Relaxed structures from a DFT study of an adlayer of NiCp on Ni-terminated δ-Ni2Si(100) (axes b < a < c)

They can include metastable forms and reference structures, such as a clean host or a free molecule. Learned potentials proposed many of the starting structures, and made any amorphous part.

A slab (C45H45Ni81Si36), relaxed in rev-vdW-DF2 with the first 48 atoms held:
207
Lattice="13.1821 0 0 -5.6624 11.904 0 0 0 27.5" pbc="T T F"
Ni -0.02 1.707 6
Ni 10.021 3.691 6
Ni 6.881 5.675 6
Ni 3.74 7.659 6
Ni 0.599 9.643 6
Ni -2.542 11.627 6
Ni 4.464 1.849 6.646
Ni 1.323 3.833 6.646
Ni -1.818 5.817 6.646
Ni 8.223 7.801 6.646
Ni 5.083 9.785 6.646
Ni 1.942 11.769 6.646
Si 8.826 1.8 6.872
Si 5.686 3.784 6.872
Si 2.545 5.768 6.872
Si -0.596 7.752 6.872
Si -3.737 9.736 6.872
Si 6.305 11.72 6.872
Si 2.235 1.8 7.232
Si -0.905 3.784 7.232
Si 9.136 5.768 7.232
Si 5.995 7.752 7.232
Si 2.854 9.736 7.232
Si -0.286 11.72 7.232
Ni 11.055 1.849 7.459
Ni 7.914 3.833 7.459
Ni 4.773 5.817 7.459
Ni 1.632 7.801 7.459
Ni -1.508 9.785 7.459
Ni -4.649 11.769 7.459
Ni 6.571 1.707 8.104
Ni 3.43 3.691 8.104
Ni 0.289 5.675 8.104
Ni -2.851 7.659 8.104
Ni 7.19 9.643 8.104
Ni 4.049 11.627 8.104
Ni 3.47 0.277 8.508
Ni 0.33 2.261 8.508
Ni 10.371 4.245 8.508
Ni 7.23 6.229 8.508
Ni 4.09 8.213 8.508
Ni 0.949 10.197 8.508
Ni 12.169 0.135 9.154
Ni 9.028 2.119 9.154
Ni 5.887 4.103 9.154
Ni 2.747 6.087 9.154
Ni -0.394 8.071 9.154
Ni -3.535 10.055 9.154
Si 7.815 0.199 9.346
Si 4.672 2.179 9.33
Si 1.533 4.167 9.346
Si -1.61 6.146 9.33
Si 8.434 8.135 9.346
Si 5.291 10.114 9.33
Si 1.195 0.184 9.678
Si 8.095 4.152 9.678
Si 1.813 8.12 9.678
Si 11.255 2.141 9.797
Si 4.973 6.109 9.797
Si -1.309 10.077 9.797
Ni 5.581 0.132 9.913
Ni 2.426 2.112 9.895
Ni -0.7 4.1 9.913
Ni 9.327 6.08 9.895
Ni 6.2 8.068 9.913
Ni 3.046 10.048 9.895
Ni 10.033 0.264 10.601
Ni 3.752 4.232 10.601
Ni -2.53 8.2 10.601
Ni 6.986 2.327 10.703
Ni 0.705 6.295 10.703
Ni 7.605 10.263 10.703
Ni 9.896 3.678 10.987
Ni 3.614 7.646 10.987
Ni -2.668 11.614 10.987
Ni 0.051 1.619 11.117
Ni 6.952 5.587 11.117
Ni 0.67 9.555 11.117
Ni 4.477 1.851 11.556
Ni 1.321 3.814 11.598
Ni -1.805 5.819 11.556
Ni 8.221 7.782 11.598
Ni 5.096 9.787 11.556
Ni 1.94 11.75 11.598
Si 8.747 1.729 12.22
Si 2.261 1.818 12.166
Si -0.848 3.748 12.191
Si 5.687 3.745 12.155
Si 2.465 5.697 12.22
Si 9.161 5.786 12.166
Si -0.595 7.713 12.155
Si 6.053 7.716 12.191
Si -3.816 9.665 12.22
Si 2.88 9.754 12.166
Si -0.229 11.684 12.191
Si 6.306 11.681 12.155
Ni 11.041 1.87 12.286
Ni 4.759 5.838 12.286
Ni -1.522 9.806 12.286
Ni 7.953 3.821 12.852
Ni 1.671 7.788 12.852
Ni -4.611 11.757 12.852
Ni 3.432 3.719 13.041
Ni -2.85 7.687 13.041
Ni 4.051 11.655 13.041
Ni 6.517 1.638 13.08
Ni 0.235 5.606 13.08
Ni 7.136 9.574 13.08
Ni 3.5 0.188 13.297
Ni 10.401 4.156 13.297
Ni 4.12 8.124 13.297
H 0.976 2.02 14.339
H 7.876 5.988 14.339
H 1.596 9.956 14.339
Ni 9.586 2.095 14.376
Ni 3.305 6.064 14.376
Ni -2.977 10.031 14.376
H 5.322 1.564 14.467
H -0.96 5.532 14.467
H 5.942 9.501 14.467
C 1.395 1.039 14.556
H 4.139 3.166 14.617
C 8.296 5.007 14.556
H -2.143 7.134 14.617
C 2.015 8.975 14.556
H 4.758 11.102 14.617
Ni 7.878 0.392 14.708
Ni 1.596 4.36 14.707
Ni 8.497 8.328 14.708
H -0.567 2.975 14.786
H 6.334 6.943 14.786
H 0.053 10.911 14.786
C 2.779 0.873 15.006
H 6.483 3.792 15.043
C 7.561 3.866 14.992
C 9.68 4.841 15.006
H 0.201 7.76 15.043
C 1.28 7.835 14.992
C 3.399 8.809 15.006
H 7.102 11.728 15.043
C -5.002 11.802 14.992
H 3.454 1.681 15.233
C 3.588 3.932 15.234
H 10.355 5.649 15.234
C -2.694 7.9 15.234
H 4.074 9.617 15.234
C 4.207 11.868 15.234
C 5.914 1.151 15.323
C -0.368 5.12 15.322
C 6.533 9.087 15.323
H 11.669 1.322 15.369
H 5.387 5.29 15.369
H -0.895 9.258 15.369
C -0.215 3.698 15.522
C 6.686 7.666 15.522
C 0.404 11.634 15.522
C 10.716 1.022 15.798
C 8.45 3.031 15.781
C 9.736 3.648 15.786
C 4.435 4.99 15.798
C 2.168 6.999 15.781
C 3.454 7.616 15.787
C -1.847 8.958 15.798
C -4.113 10.967 15.781
C -2.828 11.584 15.786
C 2.68 3.548 16.311
C 9.58 7.516 16.311
C 3.299 11.484 16.311
H 2.157 2.605 16.399
H 9.058 6.573 16.4
H 2.776 10.541 16.4
H 8.109 2.288 16.496
H 10.55 3.458 16.475
H 1.827 6.256 16.496
H 4.268 7.426 16.476
H -4.455 10.224 16.496
H -2.013 11.394 16.475
C 5.801 1.743 16.617
C -0.481 5.712 16.617
C 6.42 9.679 16.618
H 5.662 2.8 16.841
H -0.62 6.768 16.84
H 6.281 10.736 16.841
C -0.21 3.463 16.938
C 6.691 7.43 16.938
C 0.409 11.399 16.938
C 10.393 1.154 17.185
C 4.111 5.122 17.185
C -2.171 9.09 17.185
H -0.074 2.493 17.415
H 6.826 6.46 17.415
H 0.545 10.428 17.416
C 9.326 0.329 17.476
C 3.044 4.297 17.476
C -3.237 8.265 17.476
C 5.905 0.722 17.585
C -0.377 4.691 17.584
C 6.524 8.658 17.585
H 10.879 1.834 17.882
H 4.597 5.802 17.882
H -1.685 9.771 17.882
H 8.837 0.233 18.444
H 2.555 4.2 18.444
H -3.727 8.169 18.444
H 5.893 0.881 18.663
H -0.389 4.85 18.663
H 6.512 8.817 18.663

A slab (C45H45Ni81Si36), relaxed in rev-vdW-DF2 with the first 48 atoms held:
207
Lattice="13.1821 0 0 -5.6624 11.904 0 0 0 27.5" pbc="T T F"
Ni -0.02 1.707 6
Ni 10.021 3.691 6
Ni 6.881 5.675 6
Ni 3.74 7.659 6
Ni 0.599 9.643 6
Ni -2.542 11.627 6
Ni 4.464 1.849 6.646
Ni 1.323 3.833 6.646
Ni -1.818 5.817 6.646
Ni 8.223 7.801 6.646
Ni 5.083 9.785 6.646
Ni 1.942 11.769 6.646
Si 8.826 1.8 6.872
Si 5.686 3.784 6.872
Si 2.545 5.768 6.872
Si -0.596 7.752 6.872
Si -3.737 9.736 6.872
Si 6.305 11.72 6.872
Si 2.235 1.8 7.232
Si -0.905 3.784 7.232
Si 9.136 5.768 7.232
Si 5.995 7.752 7.232
Si 2.854 9.736 7.232
Si -0.286 11.72 7.232
Ni 11.055 1.849 7.459
Ni 7.914 3.833 7.459
Ni 4.773 5.817 7.459
Ni 1.632 7.801 7.459
Ni -1.508 9.785 7.459
Ni -4.649 11.769 7.459
Ni 6.571 1.707 8.104
Ni 3.43 3.691 8.104
Ni 0.289 5.675 8.104
Ni -2.851 7.659 8.104
Ni 7.19 9.643 8.104
Ni 4.049 11.627 8.104
Ni 3.47 0.277 8.508
Ni 0.33 2.261 8.508
Ni 10.371 4.245 8.508
Ni 7.23 6.229 8.508
Ni 4.09 8.213 8.508
Ni 0.949 10.197 8.508
Ni 12.169 0.135 9.154
Ni 9.028 2.119 9.154
Ni 5.887 4.103 9.154
Ni 2.747 6.087 9.154
Ni -0.394 8.071 9.154
Ni -3.535 10.055 9.154
Si 8.427 8.129 9.348
Si 7.805 0.19 9.357
Si 4.668 2.161 9.352
Si 1.506 4.163 9.412
Si -1.594 6.12 9.378
Si 5.287 10.118 9.353
Si 1.195 0.18 9.668
Si 8.096 4.137 9.747
Si 11.279 2.124 9.789
Si 4.957 6.118 9.752
Si 1.8 8.109 9.752
Si -1.329 10.094 9.791
Ni 2.426 2.112 9.913
Ni 9.339 6.081 9.895
Ni 6.201 8.086 9.909
Ni 3.045 10.059 9.917
Ni 5.57 0.113 9.977
Ni -0.713 4.057 10.041
Ni 10.072 0.265 10.616
Ni 6.956 2.219 10.583
Ni 3.685 4.237 10.577
Ni 0.657 6.206 10.62
Ni -2.538 8.206 10.581
Ni 7.613 10.253 10.719
Ni 10.01 3.703 10.928
Ni 3.732 7.719 10.901
Ni 6.925 5.769 10.979
Ni 0.655 9.731 11.046
Ni -2.695 11.639 11.002
Ni 0.128 1.599 11.123
Ni 4.487 1.799 11.597
Ni -1.818 5.781 11.627
Ni 8.222 7.803 11.613
Ni 5.1 9.785 11.593
Ni 2.009 11.809 11.632
Ni 1.285 3.829 11.712
Si 5.633 3.759 11.829
Si -0.641 7.757 11.999
Si 2.281 1.832 12.21
Si 8.872 1.778 12.222
Ni 4.768 5.825 12.206
Si 9.161 5.806 12.191
Si 6.026 7.725 12.2
Si -3.792 9.684 12.213
Si 2.89 9.792 12.228
Si 6.368 11.67 12.152
Ni 11.157 1.873 12.273
Ni 7.866 3.865 12.28
Si 2.495 5.676 12.341
Ni -1.5 9.854 12.265
Ni 1.624 7.803 12.355
Si -0.132 11.731 12.368
Si -0.873 3.859 12.464
Ni -4.574 11.745 12.921
Ni 3.517 3.713 13.044
Ni -2.829 7.687 12.993
Ni 6.641 1.757 13.052
Ni 0.3 5.795 13.125
Ni 7.153 9.558 13.126
Ni 4.111 11.641 13.07
Ni 3.982 7.988 13.247
Ni 3.524 0.182 13.345
Ni 10.115 3.951 13.326
H 6.098 4.339 14.107
C 6.984 3.707 14.153
Ni 9.805 1.782 14.404
C 8.277 4.382 14.374
Ni 3.58 5.819 14.442
H -2.201 6.814 14.437
C 1.45 7.875 14.353
H 0.982 8.872 14.368
H 5.813 9.224 14.382
Ni -2.981 9.904 14.401
H 1.257 1.97 14.483
H 8.231 5.462 14.536
H 5.115 11.076 14.532
H 4.308 3.16 14.595
Ni 8.473 8.076 14.595
C 1.637 0.969 14.689
H 6.399 6.686 14.724
Ni 7.804 0.359 14.94
C 6.938 2.474 14.95
C 2.824 7.777 14.93
H -0.371 3.069 15.018
Ni 1.422 4.679 15.044
C 0.67 6.8 15.026
H 3.504 8.669 14.967
C -2.75 7.558 15.086
C -4.86 11.765 15.051
H 7.241 11.801 15.119
C 2.991 0.701 15.184
C 9.092 3.509 15.236
H -0.393 6.945 15.207
C 6.502 8.878 15.2
C 4.524 11.764 15.193
C 3.922 3.955 15.303
H 0.001 11.67 15.28
H 3.731 1.458 15.43
C 6.69 7.456 15.444
H -1.01 8.967 15.385
H 6.024 2.276 15.506
H -1.688 5.312 15.507
C 8.24 2.372 15.633
H 11.782 1.397 15.742
C -1.992 8.64 15.729
C -4.056 10.845 15.835
C -0.228 3.666 15.931
H 5.847 4.993 15.893
H 3.128 10.173 15.936
C -2.731 11.368 15.906
C 10.874 0.856 16.001
H 2.203 2.71 16.028
H 9.807 3.912 15.957
C 2.801 6.877 16.036
H 9.09 6.059 16.097
C 1.471 6.305 16.143
C 9.509 7.06 16.087
C 3.493 11.191 16.057
C 2.788 3.608 16.173
C 4.871 4.619 16.172
C 0.624 11.619 16.193
C -1.196 4.698 16.252
H 1.008 9.375 16.308
C 6.385 9.496 16.488
H -4.469 10.081 16.489
H -1.948 11.064 16.595
H 8.321 1.996 16.656
H 6.235 10.555 16.686
H 3.541 6.879 16.832
C 0.777 10.302 16.826
C 6.681 7.268 16.867
H 1.031 5.989 17.094
C -2.379 8.666 17.117
H 5.724 1.678 17.248
C 0.082 3.023 17.211
C 5.957 0.616 17.312
C 10.339 0.808 17.321
H 0.721 2.151 17.35
C -3.387 7.758 17.32
H 6.823 6.318 17.381
C 3.658 11.774 17.362
C 3.114 4.024 17.496
C 4.367 4.631 17.486
C 6.497 8.509 17.48
C -1.357 4.764 17.615
H -1.947 9.323 17.87
H 10.672 1.447 18.138
C -0.563 3.706 18.211
H -1.968 5.482 18.159
C 0.601 10.42 18.178
H 3.031 11.538 18.22
H 4.864 5.087 18.342
H 9.292 7.566 18.266
H 2.467 3.891 18.36
C 0.296 11.805 18.48
H 6.48 8.696 18.554
H 0.679 9.613 18.907
H -0.498 3.494 19.278
H 5.764 0.304 19.474

A slab (C45H45Ni81Si36), relaxed in rev-vdW-DF2 with the first 48 atoms held:
207
Lattice="13.1821 0 0 -5.6624 11.904 0 0 0 27.5" pbc="T T F"
Ni -0.02 1.707 6
Ni 10.021 3.691 6
Ni 6.881 5.675 6
Ni 3.74 7.659 6
Ni 0.599 9.643 6
Ni -2.542 11.627 6
Ni 4.464 1.849 6.646
Ni 1.323 3.833 6.646
Ni -1.818 5.817 6.646
Ni 8.223 7.801 6.646
Ni 5.083 9.785 6.646
Ni 1.942 11.769 6.646
Si 8.826 1.8 6.872
Si 5.686 3.784 6.872
Si 2.545 5.768 6.872
Si -0.596 7.752 6.872
Si -3.737 9.736 6.872
Si 6.305 11.72 6.872
Si 2.235 1.8 7.232
Si -0.905 3.784 7.232
Si 9.136 5.768 7.232
Si 5.995 7.752 7.232
Si 2.854 9.736 7.232
Si -0.286 11.72 7.232
Ni 11.055 1.849 7.459
Ni 7.914 3.833 7.459
Ni 4.773 5.817 7.459
Ni 1.632 7.801 7.459
Ni -1.508 9.785 7.459
Ni -4.649 11.769 7.459
Ni 6.571 1.707 8.104
Ni 3.43 3.691 8.104
Ni 0.289 5.675 8.104
Ni -2.851 7.659 8.104
Ni 7.19 9.643 8.104
Ni 4.049 11.627 8.104
Ni 3.47 0.277 8.508
Ni 0.33 2.261 8.508
Ni 10.371 4.245 8.508
Ni 7.23 6.229 8.508
Ni 4.09 8.213 8.508
Ni 0.949 10.197 8.508
Ni 12.169 0.135 9.154
Ni 9.028 2.119 9.154
Ni 5.887 4.103 9.154
Ni 2.747 6.087 9.154
Ni -0.394 8.071 9.154
Ni -3.535 10.055 9.154
Si 7.782 0.191 9.332
Si 1.51 4.145 9.332
Si 4.684 2.161 9.401
Si -1.606 6.124 9.402
Si 8.418 8.129 9.394
Si 5.302 10.085 9.355
Si 8.085 4.167 9.681
Si 1.817 8.122 9.724
Si 1.188 0.172 9.751
Si 11.253 2.169 9.76
Si 4.999 6.108 9.784
Si -1.317 10.079 9.764
Ni 2.442 2.117 9.917
Ni 9.332 6.084 9.933
Ni 3.055 10.056 9.886
Ni 5.562 0.118 9.997
Ni -0.706 4.077 10.029
Ni 6.194 8.039 10.02
Ni 10.011 0.274 10.54
Ni 6.938 2.328 10.634
Ni 3.826 4.212 10.587
Ni 0.669 6.231 10.591
Ni -2.557 8.184 10.588
Ni 7.573 10.175 10.625
Ni 9.899 3.734 10.939
Ni 3.718 7.704 10.938
Ni -2.567 11.663 10.925
Ni 0.063 1.799 11.008
Ni 0.671 9.694 11.005
Ni 6.988 5.626 11.112
Ni 1.37 3.86 11.594
Ni 5.093 9.779 11.612
Ni 1.919 11.787 11.588
Ni 4.487 1.797 11.672
Ni -1.736 5.722 11.672
Ni 8.207 7.804 11.678
Si 2.595 5.784 11.946
Si -0.617 7.708 11.931
Si 6.265 11.741 11.896
Si 8.788 1.823 12.04
Si 2.268 1.833 12.23
Ni 11.098 1.944 12.178
Si 5.696 3.737 12.168
Si 9.171 5.77 12.226
Si -3.762 9.683 12.247
Ni -1.48 9.782 12.212
Si 2.899 9.828 12.176
Ni 4.832 5.88 12.281
Ni -4.686 11.809 12.349
Si 6.05 7.839 12.433
Ni 1.626 7.878 12.437
Si -0.24 11.715 12.41
Si -0.663 3.792 12.563
Ni 7.879 3.831 12.824
Ni 4.104 11.758 12.929
Ni 3.433 3.732 12.977
Ni -2.8 7.635 13.003
Ni 6.645 1.677 13.076
Ni 0.532 5.772 13.113
Ni 7.203 9.76 13.12
Ni 10.334 4.034 13.262
Ni -2.402 11.826 13.326
Ni 3.889 8.047 13.37
Ni 2.944 5.797 14.241
H 0.581 9.318 14.2
H 12.357 0.341 14.293
Ni 9.32 1.938 14.262
C 1.218 8.439 14.333
C 7.591 11.62 14.275
C 1.37 0.407 14.361
H 4.284 3.057 14.407
Ni 1.245 3.714 14.433
Ni -2.824 9.608 14.391
H 4.302 11.018 14.4
H 1.313 1.489 14.53
H -2.134 6.883 14.457
H 7.577 5.324 14.576
C 0.676 7.138 14.732
C 7.875 4.298 14.831
H -0.895 2.638 14.861
H 10.122 4.734 14.851
H -0.39 6.975 14.866
C 2.567 8.534 14.888
C 9.521 0.018 15.001
C 3.599 3.732 15.007
C 9.302 3.947 14.993
H 6.382 6.991 15.015
Ni 8.19 8.363 14.954
H 1.717 11.161 14.996
C -2.597 7.661 15.15
C 7.637 10.426 15.129
H 3 9.491 15.182
C -3.382 11.476 15.18
H 5.084 5.378 15.373
C 1.635 6.512 15.603
H 5.143 9.284 15.6
C 2.502 11.67 15.553
Ni 7.361 1.593 15.748
H 5.026 1.817 15.735
C -0.287 3.085 15.667
C 4.17 4.877 15.685
H -1.098 5.205 15.676
C 2.8 7.343 15.659
C -4.177 10.353 15.688
H 3.044 0.014 15.831
H 9.002 6.211 15.786
H -0.811 8.929 15.772
H 6.803 10.294 15.817
H 2.463 2.053 15.932
C 2.647 3.125 15.917
C 7.18 3.645 15.943
C 6.561 7.562 15.945
H -0.528 11.053 15.904
C 9.493 7.162 15.989
C -1.758 8.462 16.029
H 11.439 0.408 16.148
C 10.374 0.197 16.179
C 9.427 3.121 16.162
H 6.176 3.923 16.248
C -0.746 4.35 16.247
H 1.381 5.709 16.291
C 5.599 8.6 16.31
H 3.603 7.281 16.385
C 5.512 1.276 16.557
H 10.374 2.833 16.611
H -4 9.975 16.699
C -0.447 11.762 16.726
H 0.318 1.188 16.782
C -0.03 2.22 16.829
C 8.156 3.066 16.818
C 3.67 4.864 17.039
C 2.592 11.777 16.965
C 2.762 3.844 17.169
C 6.804 6.828 17.196
C 9.612 0.126 17.324
H 7.424 5.94 17.295
C -3.426 7.597 17.327
C -2.279 8.38 17.34
C -0.707 4.261 17.62
C 5.386 8.567 17.664
H 1.785 11.585 17.667
H 3.964 5.571 17.815
C 5.491 1.84 17.916
H 8.005 2.781 17.859
C -0.285 2.926 17.978
H 2.214 3.587 18.072
C -0.566 11.495 18.067
H 5.609 2.894 18.16
C 6.131 7.45 18.213
H 9.136 7.364 18.19
H -1.863 8.871 18.215
H 4.751 9.251 18.228
H 9.976 0.29 18.338
H -0.971 5.055 18.318
H -0.732 10.521 18.521
C 5.272 0.826 18.807
H -0.168 2.554 18.996
H 6.151 7.164 19.265
H 5.23 0.919 19.892
